FrKAgAuTe2 (P-3m1)

This crystal was modelled from FrKAg2Te2 (P-3m1; itself a constructed crystal) by making a 2 + 2 superlattice of Ag and Au (0001) planes (on the ordered crystal's own axes).

r2SCAN: meta-GGA DFT (VASP), gave the structure
HSE06: hybrid DFT (VASP), relaxed for itself
PBEsol: plane-wave DFT (VASP), relaxed for itself

Computing times, on virtual CPUs of a shared Intel Xeon server
Method | k-points | One run
r2SCAN (VASP) | 6×6×1 | 3.3 min on 2 CPUs
PBEsol (VASP) | 6×6×1 | 2 min on 1 CPU
MS-B86bl (VASP) | 6×6×1 | 3.4 min on 2 CPUs
HSE06 (VASP) | 3×3×1 | 2.1 min on 12 CPUs
One run is the wall time to compute the 12-atom cell from scratch, at fixed geometry with those k-points, plus any analysis of its bands, orbitals and charges, which differs between methods. Semilocal runs correct the energies, forces and stresses of HSE06 (VASP) for a coarse k-mesh, and a single run's time leaves them out.

Spin-orbit coupling is left out of the properties listed below, though the crystal holds Te. The HSE06 k-mesh is coarse, which can put its gap about 0.1 eV off.

{"space_group": "P-3m1 (No. 164)", "abc_angstrom": [4.776, 4.776, 21.255], "angles": [90, 90, 120], "sites": [["K", "1a", 0, 0, 0], ["K", "1b", 0, 0, 0.5], ["Au", "2d", 0.3333, 0.6667, 0.1126], ["Ag", "2d", 0.6667, 0.3333, 0.3882], ["Te", "2d", 0.6667, 0.3333, 0.1134], ["Te", "2d", 0.3333, 0.6667, 0.3871], ["Fr", "2c", 0, 0, 0.2501]]}

At 0 K, PBEsol finds no imaginary vibration at the zone centre.

Property | r2SCAN | HSE06 | PBEsol
Band gap (eV) | 0.00 | 0.23 | 0.00
Formation energy (eV/atom) | −0.756 | −0.735 | −0.602
Volume per atom (Å³) | 34.99 | 35.19 | 33.72
Bulk modulus (GPa) | 28 | n/a | 29
Shear modulus (GPa) | 16 | n/a | 16
Debye temperature from elasticity (K) | 157 | n/a | 157

It has no band gap in r2SCAN. The hybrid HSEsol in the program VASP has no result, as it failed a test of convergence.